Relaxed structures from a DFT study of C on O's site in HfO2 (Pca21); on the O site with 4 Hf at a mean 2.18 Å

They can include metastable forms, forms that only their symmetry keeps from distorting, and reference structures, such as a clean host or a free molecule. Many lattices were held, and may come from another functional. Learned potentials proposed many of the starting structures, and made any amorphous part.

A supercell with the defect (1 C, 48 Hf and 95 O atoms, charge +3, net moment 1 μB), relaxed in HSE06:
144
Lattice="-5.2461 -10.0602 5.0588 -5.2461 5.0301 -10.1176 5.2461 -5.0301 -10.1176" pbc="T T T"
Hf -0.174 -1.121 -17.795
O -1.386 0.163 -16.435
C -1.713 -3.365 -16.089
O -0.833 -2.299 -15.961
O -2.994 -2.882 -15.845
Hf -2.487 -0.947 -15.057
Hf -2.539 -6.355 -15.011
Hf 0.298 -3.894 -15.001
O -3.85 -5.19 -13.901
O -1.199 -4.929 -13.94
O -1.219 0.227 -13.898
O -3.846 -0.121 -13.845
O -4.502 -7.859 -13.414
O -4.493 -2.81 -13.437
O -1.862 -2.165 -13.41
O -1.918 -7.251 -13.314
O 0.749 -2.846 -13.299
Hf -2.82 -8.94 -12.625
Hf -5.431 -6.222 -12.628
Hf -0.155 -6.218 -12.603
Hf -2.781 -3.823 -12.636
Hf 2.502 -3.841 -12.594
Hf -0.165 -1.142 -12.602
Hf -2.808 1.246 -12.566
O -4.063 -10.281 -11.387
O -1.42 -9.881 -11.382
O -4.017 -5.228 -11.399
O 1.227 -5.215 -11.368
O -1.398 -4.834 -11.394
O 3.862 -4.835 -11.373
O -1.4 0.194 -11.377
O -4.044 -0.17 -11.348
O -3.335 -2.844 -10.88
O -3.327 -7.908 -10.836
O -5.952 -7.209 -10.837
O -0.711 -7.2 -10.832
O 1.946 -2.867 -10.797
O -5.95 -2.195 -10.841
O -0.7 -2.163 -10.833
O -3.348 2.18 -10.79
Hf 0.128 -8.918 -10.168
Hf -2.44 -11.233 -10.093
Hf -5.047 -8.867 -10.102
Hf -2.447 -6.203 -10.119
Hf 2.78 -6.198 -10.126
Hf -5.072 -3.9 -10.148
Hf 0.176 -3.845 -10.101
Hf -2.45 -1.165 -10.105
Hf -5.089 1.185 -10.079
O -1.22 -9.866 -8.853
O -3.833 -5.226 -8.869
O -6.454 -4.851 -8.871
O -1.221 -4.835 -8.858
O 4.015 -4.808 -8.865
O -1.221 0.202 -8.85
O -3.846 -10.253 -8.849
O 1.396 -5.223 -8.83
O -3.841 -0.193 -8.83
O -6.473 0.169 -8.729
O 3.325 -7.177 -8.351
O -4.515 -2.894 -8.36
O -1.888 -12.223 -8.293
O -4.528 -7.887 -8.301
O 0.687 -7.892 -8.323
O -7.165 -7.173 -8.284
O -1.909 -7.186 -8.295
O 0.703 -2.861 -8.286
O -7.139 -2.194 -8.328
O -1.923 -2.177 -8.318
O -4.562 2.187 -8.295
Hf 2.367 -8.891 -7.826
Hf -0.158 -11.237 -7.589
Hf -2.784 -8.879 -7.581
Hf -5.404 -6.193 -7.585
Hf -0.181 -6.185 -7.586
Hf -8.039 -3.882 -7.615
Hf -2.776 -3.884 -7.595
Hf 2.436 -3.842 -7.58
Hf -5.345 -1.28 -7.638
Hf -0.195 -1.165 -7.59
Hf -2.828 1.195 -7.566
O 1.357 -10.188 -6.363
O -4.006 -10.239 -6.314
O -1.365 -9.868 -6.325
O -9.255 -5.234 -6.336
O -4.021 -5.197 -6.332
O 1.225 -5.238 -6.278
O -1.401 -4.852 -6.31
O -6.62 -4.79 -6.327
O -4.156 -0.132 -6.314
O -1.461 0.173 -6.317
O -0.671 -12.203 -5.774
O -3.299 -7.886 -5.772
O -5.957 -7.19 -5.779
O -0.599 -7.221 -5.771
O -8.576 -2.904 -5.787
O 1.923 -2.887 -5.753
O -3.403 -2.798 -5.845
O -0.729 -2.178 -5.777
O -6.031 -1.985 -5.799
O -3.354 2.192 -5.742
Hf 0.168 -13.922 -5.083
Hf -7.676 -6.183 -5.062
Hf -5.067 -3.837 -5.064
Hf -2.445 -11.227 -5.049
Hf -5.067 -8.878 -5.046
Hf 0.151 -8.94 -5.031
Hf -2.432 -6.214 -5.035
Hf 0.153 -3.83 -5.028
Hf -2.442 -1.195 -5.038
O -3.837 -10.248 -3.797
O -1.201 -9.868 -3.803
O -9.117 -5.224 -3.809
O -3.841 -5.188 -3.84
O -6.474 -4.833 -3.8
O -1.207 -4.85 -3.763
O -3.795 -0.185 -3.753
O -1.21 0.186 -3.784
O -4.536 -7.879 -3.26
O -4.534 -2.845 -3.268
O -1.916 -2.187 -3.259
O -1.917 -12.222 -3.236
O -7.189 -7.187 -3.245
O -1.907 -7.206 -3.239
O 0.706 -2.835 -3.238
Hf -2.813 -8.893 -2.525
Hf -5.433 -6.217 -2.54
Hf -0.17 -6.209 -2.493
Hf -2.793 -3.874 -2.513
Hf -0.171 -1.17 -2.521
O -4.055 -10.254 -1.269
O -1.414 -9.884 -1.279
O -4.048 -5.221 -1.316
O -1.421 -4.852 -1.209
O -3.342 -7.908 -0.73
O -5.964 -7.211 -0.73
O -3.341 -2.882 -0.693
O -0.72 -2.17 -0.718
Hf -2.459 -11.238 0.006
Hf -5.092 -8.896 0.008
Hf -2.451 -6.268 -0.011
O -3.84 -10.251 1.249
O -3.891 -5.279 1.178
O -4.529 -7.898 1.815
